Relaxed structures from a DFT study of these cases:
- S on Cu's site in Cu (Fm-3m)
- interstitial S in Cu (Fm-3m)

They can include metastable forms and reference structures, such as a clean host or a free molecule. Learned potentials proposed many of the starting structures, and made any amorphous part.

A periodic cell (216 Cu and 1 S atoms), relaxed in r2SCAN:
217
Lattice="0 10.7276 10.7276 10.7276 0 10.7276 10.7276 10.7276 0" pbc="T T T"
S 1.788 1.788 1.788
Cu 7.168 5.379 1.788
Cu 8.924 7.136 1.788
Cu 5.379 7.168 1.788
Cu 7.136 8.924 1.788
Cu 3.603 3.603 3.603
Cu 7.17 3.587 3.587
Cu 5.38 5.38 3.59
Cu 8.941 5.362 3.579
Cu 10.716 7.134 3.587
Cu 3.587 7.17 3.587
Cu 7.152 7.152 3.584
Cu 5.362 8.941 3.579
Cu 8.924 8.924 3.59
Cu 7.134 10.716 3.587
Cu 10.701 10.701 3.603
Cu 12.516 12.516 3.918
Cu 7.168 1.788 5.379
Cu 5.38 3.59 5.38
Cu 8.941 3.579 5.362
Cu 3.59 5.38 5.38
Cu 7.156 5.369 5.369
Cu 10.724 5.362 5.362
Cu 8.934 7.147 5.369
Cu 12.516 7.136 5.379
Cu 1.788 7.168 5.379
Cu 5.369 7.156 5.369
Cu 3.579 8.941 5.362
Cu 7.147 8.934 5.369
Cu 10.714 8.924 5.38
Cu 5.362 10.724 5.362
Cu 8.924 10.714 5.38
Cu 12.516 10.666 5.428
Cu 7.136 12.516 5.379
Cu 10.666 12.516 5.428
Cu 14.365 12.516 5.428
Cu 12.516 14.365 5.428
Cu 8.924 1.788 7.136
Cu 10.716 3.587 7.134
Cu 8.934 5.369 7.147
Cu 12.516 5.379 7.136
Cu 1.788 8.924 7.136
Cu 5.369 8.934 7.147
Cu 3.587 10.716 7.134
Cu 5.379 12.516 7.136
Cu 12.516 12.516 7.145
Cu 5.379 1.788 7.168
Cu 3.587 3.587 7.17
Cu 7.152 3.584 7.152
Cu 1.788 5.379 7.168
Cu 5.369 5.369 7.156
Cu 3.584 7.152 7.152
Cu 7.152 7.152 7.152
Cu 10.72 7.152 7.152
Cu 8.934 8.934 7.156
Cu 12.516 8.924 7.168
Cu 7.152 10.72 7.152
Cu 10.716 10.716 7.17
Cu 14.315 10.716 7.17
Cu 8.924 12.516 7.168
Cu 10.716 14.315 7.17
Cu 7.136 1.788 8.924
Cu 5.362 3.579 8.941
Cu 8.924 3.59 8.924
Cu 3.579 5.362 8.941
Cu 7.147 5.369 8.934
Cu 10.714 5.38 8.924
Cu 1.788 7.136 8.924
Cu 5.369 7.147 8.934
Cu 8.934 7.156 8.934
Cu 12.516 7.168 8.924
Cu 3.59 8.924 8.924
Cu 7.156 8.934 8.934
Cu 10.724 8.941 8.941
Cu 14.307 8.941 8.941
Cu 5.38 10.714 8.924
Cu 8.941 10.724 8.941
Cu 12.516 10.727 8.938
Cu 16.09 10.724 8.941
Cu 7.168 12.516 8.924
Cu 10.727 12.516 8.938
Cu 14.304 12.516 8.938
Cu 8.941 14.307 8.941
Cu 12.516 14.304 8.938
Cu 10.724 16.09 8.941
Cu 7.134 3.587 10.716
Cu 10.701 3.603 10.701
Cu 5.362 5.362 10.724
Cu 8.924 5.38 10.714
Cu 12.516 5.428 10.666
Cu 3.587 7.134 10.716
Cu 7.152 7.152 10.72
Cu 10.716 7.17 10.716
Cu 14.315 7.17 10.716
Cu 5.38 8.924 10.714
Cu 8.941 8.941 10.724
Cu 12.516 8.938 10.727
Cu 16.09 8.941 10.724
Cu 3.603 10.701 10.701
Cu 7.17 10.716 10.716
Cu 10.729 10.729 10.729
Cu 14.302 10.729 10.729
Cu 17.861 10.716 10.716
Cu 5.428 12.516 10.666
Cu 8.938 12.516 10.727
Cu 12.516 12.516 10.728
Cu 16.093 12.516 10.727
Cu 19.604 12.516 10.666
Cu 7.17 14.315 10.716
Cu 10.729 14.302 10.729
Cu 14.302 14.302 10.729
Cu 8.941 16.09 10.724
Cu 12.516 16.093 10.727
Cu 10.716 17.861 10.716
Cu 12.516 19.604 10.666
Cu 12.516 3.918 12.516
Cu 7.136 5.379 12.516
Cu 10.666 5.428 12.516
Cu 14.365 5.428 12.516
Cu 5.379 7.136 12.516
Cu 12.516 7.145 12.516
Cu 8.924 7.168 12.516
Cu 7.168 8.924 12.516
Cu 10.727 8.938 12.516
Cu 14.304 8.938 12.516
Cu 5.428 10.666 12.516
Cu 8.938 10.727 12.516
Cu 12.516 10.728 12.516
Cu 16.093 10.727 12.516
Cu 19.604 10.666 12.516
Cu 3.918 12.516 12.516
Cu 7.145 12.516 12.516
Cu 10.728 12.516 12.516
Cu 14.303 12.516 12.516
Cu 17.886 12.516 12.516
Cu 21.113 12.516 12.516
Cu 8.938 14.304 12.516
Cu 12.516 14.303 12.516
Cu 16.093 14.304 12.516
Cu 5.428 14.365 12.516
Cu 19.604 14.365 12.516
Cu 10.727 16.093 12.516
Cu 14.304 16.093 12.516
Cu 12.516 17.886 12.516
Cu 10.666 19.604 12.516
Cu 14.365 19.604 12.516
Cu 12.516 21.113 12.516
Cu 10.716 7.17 14.315
Cu 8.941 8.941 14.307
Cu 12.516 8.938 14.304
Cu 7.17 10.716 14.315
Cu 10.729 10.729 14.302
Cu 14.302 10.729 14.302
Cu 8.938 12.516 14.304
Cu 12.516 12.516 14.303
Cu 16.093 12.516 14.304
Cu 10.729 14.302 14.302
Cu 14.302 14.302 14.302
Cu 17.861 14.315 14.315
Cu 21.428 14.33 14.33
Cu 12.516 16.093 14.304
Cu 16.09 16.09 14.307
Cu 19.651 16.108 14.317
Cu 14.315 17.861 14.315
Cu 17.879 17.879 14.311
Cu 16.108 19.651 14.317
Cu 14.33 21.428 14.33
Cu 12.516 5.428 14.365
Cu 5.428 12.516 14.365
Cu 19.604 12.516 14.365
Cu 12.516 19.604 14.365
Cu 10.724 8.941 16.09
Cu 8.941 10.724 16.09
Cu 12.516 10.727 16.093
Cu 10.727 12.516 16.093
Cu 14.304 12.516 16.093
Cu 12.516 14.304 16.093
Cu 16.09 14.307 16.09
Cu 19.651 14.317 16.108
Cu 14.307 16.09 16.09
Cu 17.875 16.097 16.097
Cu 21.441 16.108 16.108
Cu 16.097 17.875 16.097
Cu 19.662 17.884 16.097
Cu 14.317 19.651 16.108
Cu 17.884 19.662 16.097
Cu 16.108 21.441 16.108
Cu 10.716 10.716 17.861
Cu 12.516 12.516 17.886
Cu 14.315 14.315 17.861
Cu 17.879 14.311 17.879
Cu 16.097 16.097 17.875
Cu 19.662 16.097 17.884
Cu 14.311 17.879 17.879
Cu 17.879 17.879 17.879
Cu 21.447 17.879 17.879
Cu 16.097 19.662 17.884
Cu 19.662 19.662 17.875
Cu 17.879 21.447 17.879
Cu 12.516 10.666 19.604
Cu 10.666 12.516 19.604
Cu 14.365 12.516 19.604
Cu 12.516 14.365 19.604
Cu 16.108 14.317 19.651
Cu 14.317 16.108 19.651
Cu 17.884 16.097 19.662
Cu 16.097 17.884 19.662
Cu 19.662 17.875 19.662
Cu 17.875 19.662 19.662
Cu 21.441 19.651 19.651
Cu 19.651 21.441 19.651
Cu 12.516 12.516 21.113
Cu 14.33 14.33 21.428
Cu 16.108 16.108 21.441
Cu 17.879 17.879 21.447
Cu 19.651 19.651 21.441
Cu 21.428 21.428 21.428

A periodic cell (215 Cu and 1 S atoms), relaxed in r2SCAN:
216
Lattice="0 10.7276 10.7276 10.7276 0 10.7276 10.7276 10.7276 0" pbc="T T T"
S 0 0 0
Cu 1.813 1.813 0
Cu 3.582 3.582 0
Cu 5.364 5.364 0
Cu 7.146 7.146 0
Cu 8.915 8.915 0
Cu 1.813 0 1.813
Cu 0 1.813 1.813
Cu 5.365 3.577 1.79
Cu 3.577 5.365 1.79
Cu 7.15 5.362 1.79
Cu 5.362 7.15 1.79
Cu 10.728 8.915 1.813
Cu 8.915 10.728 1.813
Cu 3.582 0 3.582
Cu 5.365 1.79 3.577
Cu 0 3.582 3.582
Cu 3.578 3.578 3.578
Cu 7.151 3.577 3.577
Cu 1.79 5.365 3.577
Cu 5.364 5.364 3.577
Cu 8.938 5.362 3.577
Cu 7.15 7.15 3.578
Cu 10.728 7.146 3.582
Cu 3.577 7.151 3.577
Cu 5.362 8.938 3.577
Cu 8.938 8.938 3.581
Cu 12.517 8.938 3.581
Cu 7.146 10.728 3.582
Cu 10.728 10.728 3.605
Cu 8.938 12.517 3.581
Cu 12.517 12.517 3.581
Cu 5.364 0 5.364
Cu 3.577 1.79 5.365
Cu 7.15 1.79 5.362
Cu 1.79 3.577 5.365
Cu 5.364 3.577 5.364
Cu 8.938 3.577 5.362
Cu 0 5.364 5.364
Cu 3.577 5.364 5.364
Cu 7.151 5.364 5.364
Cu 10.728 5.364 5.364
Cu 1.79 7.15 5.362
Cu 5.364 7.151 5.364
Cu 8.938 7.15 5.365
Cu 12.517 7.15 5.365
Cu 3.577 8.938 5.362
Cu 7.15 8.938 5.365
Cu 10.728 8.935 5.372
Cu 14.305 8.938 5.365
Cu 5.364 10.728 5.364
Cu 8.935 10.728 5.372
Cu 12.52 10.728 5.372
Cu 7.15 12.517 5.365
Cu 10.728 12.52 5.372
Cu 8.938 14.305 5.365
Cu 7.146 0 7.146
Cu 7.15 3.578 7.15
Cu 10.728 3.582 7.146
Cu 0 7.146 7.146
Cu 3.578 7.15 7.15
Cu 3.582 10.728 7.146
Cu 5.362 1.79 7.15
Cu 3.577 3.577 7.151
Cu 1.79 5.362 7.15
Cu 5.364 5.364 7.151
Cu 8.938 5.365 7.15
Cu 12.517 5.365 7.15
Cu 7.151 7.151 7.151
Cu 10.728 7.152 7.152
Cu 5.365 8.938 7.15
Cu 8.938 8.938 7.153
Cu 12.517 8.938 7.153
Cu 16.09 8.938 7.15
Cu 7.152 10.728 7.152
Cu 10.728 10.728 7.154
Cu 14.303 10.728 7.152
Cu 5.365 12.517 7.15
Cu 8.938 12.517 7.153
Cu 12.517 12.517 7.153
Cu 10.728 14.303 7.152
Cu 8.938 16.09 7.15
Cu 8.915 0 8.915
Cu 10.728 1.813 8.915
Cu 5.362 3.577 8.938
Cu 8.938 3.581 8.938
Cu 12.517 3.581 8.938
Cu 3.577 5.362 8.938
Cu 7.15 5.365 8.938
Cu 10.728 5.372 8.935
Cu 14.305 5.365 8.938
Cu 5.365 7.15 8.938
Cu 8.938 7.153 8.938
Cu 12.517 7.153 8.938
Cu 16.09 7.15 8.938
Cu 0 8.915 8.915
Cu 3.581 8.938 8.938
Cu 7.153 8.938 8.938
Cu 10.728 8.94 8.94
Cu 14.302 8.938 8.938
Cu 17.874 8.938 8.938
Cu 1.813 10.728 8.915
Cu 5.372 10.728 8.935
Cu 8.94 10.728 8.94
Cu 12.515 10.728 8.94
Cu 16.083 10.728 8.935
Cu 3.581 12.517 8.938
Cu 7.153 12.517 8.938
Cu 10.728 12.515 8.94
Cu 14.302 12.517 8.938
Cu 17.874 12.517 8.938
Cu 5.365 14.305 8.938
Cu 8.938 14.302 8.938
Cu 12.517 14.302 8.938
Cu 7.15 16.09 8.938
Cu 10.728 16.083 8.935
Cu 8.938 17.874 8.938
Cu 12.517 17.874 8.938
Cu 8.915 1.813 10.728
Cu 7.146 3.582 10.728
Cu 10.728 3.605 10.728
Cu 5.364 5.364 10.728
Cu 8.935 5.372 10.728
Cu 12.52 5.372 10.728
Cu 3.582 7.146 10.728
Cu 7.152 7.152 10.728
Cu 10.728 7.154 10.728
Cu 14.303 7.152 10.728
Cu 1.813 8.915 10.728
Cu 5.372 8.935 10.728
Cu 8.94 8.94 10.728
Cu 12.515 8.94 10.728
Cu 16.083 8.935 10.728
Cu 3.605 10.728 10.728
Cu 7.154 10.728 10.728
Cu 10.728 10.728 10.728
Cu 14.301 10.728 10.728
Cu 17.851 10.728 10.728
Cu 5.372 12.52 10.728
Cu 8.94 12.515 10.728
Cu 12.515 12.515 10.728
Cu 16.083 12.52 10.728
Cu 7.152 14.303 10.728
Cu 10.728 14.301 10.728
Cu 14.303 14.303 10.728
Cu 8.935 16.083 10.728
Cu 12.52 16.083 10.728
Cu 10.728 17.851 10.728
Cu 8.938 3.581 12.517
Cu 12.517 3.581 12.517
Cu 7.15 5.365 12.517
Cu 10.728 5.372 12.52
Cu 5.365 7.15 12.517
Cu 8.938 7.153 12.517
Cu 12.517 7.153 12.517
Cu 3.581 8.938 12.517
Cu 7.153 8.938 12.517
Cu 10.728 8.94 12.515
Cu 14.302 8.938 12.517
Cu 17.874 8.938 12.517
Cu 5.372 10.728 12.52
Cu 8.94 10.728 12.515
Cu 12.515 10.728 12.515
Cu 16.083 10.728 12.52
Cu 3.581 12.517 12.517
Cu 7.153 12.517 12.517
Cu 10.728 12.515 12.515
Cu 14.302 12.517 12.517
Cu 17.874 12.517 12.517
Cu 8.938 14.302 12.517
Cu 12.517 14.302 12.517
Cu 16.09 14.305 12.517
Cu 10.728 16.083 12.52
Cu 14.305 16.09 12.517
Cu 8.938 17.874 12.517
Cu 12.517 17.874 12.517
Cu 8.938 5.365 14.305
Cu 10.728 7.152 14.303
Cu 5.365 8.938 14.305
Cu 8.938 8.938 14.302
Cu 12.517 8.938 14.302
Cu 7.152 10.728 14.303
Cu 10.728 10.728 14.301
Cu 14.303 10.728 14.303
Cu 8.938 12.517 14.302
Cu 12.517 12.517 14.302
Cu 16.09 12.517 14.305
Cu 10.728 14.303 14.303
Cu 14.305 14.305 14.305
Cu 17.877 14.306 14.306
Cu 12.517 16.09 14.305
Cu 16.091 16.091 14.305
Cu 14.306 17.877 14.306
Cu 17.878 17.878 14.305
Cu 8.938 7.15 16.09
Cu 7.15 8.938 16.09
Cu 10.728 8.935 16.083
Cu 8.935 10.728 16.083
Cu 12.52 10.728 16.083
Cu 10.728 12.52 16.083
Cu 14.305 12.517 16.09
Cu 12.517 14.305 16.09
Cu 16.091 14.305 16.091
Cu 14.305 16.091 16.091
Cu 17.878 16.091 16.091
Cu 16.091 17.878 16.091
Cu 8.938 8.938 17.874
Cu 12.517 8.938 17.874
Cu 10.728 10.728 17.851
Cu 8.938 12.517 17.874
Cu 12.517 12.517 17.874
Cu 14.306 14.306 17.877
Cu 17.878 14.305 17.878
Cu 16.091 16.091 17.878
Cu 14.305 17.878 17.878
Cu 17.877 17.877 17.877
